Computed properties of Ga2SnPbSe2 (R3m)

Ga2SnPbSe2 was modelled from GaGeSe (R-3m; itself a constructed crystal) by replacing 50% of the Ge by Sn in an ordered pattern, then replacing Ge by Pb.

Our DFT code relaxed the cell in rVV10, with our DFT code's soft PAW datasets, plane waves to 420 eV, Gaussian smearing of 0.1 eV. A copy was also relaxed with SCAN+rVV10 (VASP) and r2SCAN+rVV10 (our DFT code).

Computing times, on virtual CPUs of a shared AMD EPYC server
Method | k-points | One run
rVV10 (our DFT code) | 12×12×4 | 2.3 min on 1 CPU
SCAN+rVV10 (VASP) | 12×12×4 | not given
r2SCAN+rVV10 (our DFT code) | 12×12×4 | 2.1 min on 1 CPU
HSE06 (our DFT code) | 7×7×2 | 3.8 min on 2 CPUs
One run is the wall time to compute the 6-atom cell from scratch, at fixed geometry with those k-points, plus any analysis of its bands, orbitals and charges, which differs between methods.

An atom moved by 1.1 Å as the cell relaxed, so its bonds may not be those that it was built with. The cell's proportions changed by 34% as it relaxed. A machine-learned potential finds that this structure, once disturbed, distorts and gains at least 19 meV per atom. SCAN+rVV10 is the meta-GGA SCAN with nonlocal correlation for dispersion forces. The density of states is a broadened average over interpolated bands, and can be 20% or more from the value at the Fermi level itself. The geometry comes from the rVV10 functional, which tends to make lattice constants too large, by up to about 3%.

The crystal is trigonal (R3m). Its primitive cell in extended XYZ format, in Å:
6
Lattice="1.8936 3.2899 0.2583 3.7959 -0.0051 0.2583 -2.8958 -1.6719 -13.5206" pbc="T T T"
Ga 3.661 2.114 -2.392
Ga -1.509 -0.871 -10.54
Sn 3.847 2.221 -5.12
Pb 0.224 0.129 -7.961
Se 0.475 0.274 -11.64
Se 1.683 0.972 -1.359

At 0 K, rVV10 finds no imaginary vibration at the zone centre.

Formation energy (eV/atom): rVV10 gives −0.240, SCAN+rVV10 gives −0.241, r2SCAN+rVV10 gives −0.285
Volume per atom (Å³): rVV10 gives 27.62, SCAN+rVV10 gives 25.98, r2SCAN+rVV10 gives 26.03
Bulk modulus (GPa): rVV10 gives 33, r2SCAN+rVV10 gives 36
Density of states at E_F (states/eV per atom): rVV10 gives 0.29, SCAN+rVV10 gives 0.24, r2SCAN+rVV10 gives 0.24

It has no band gap in rVV10.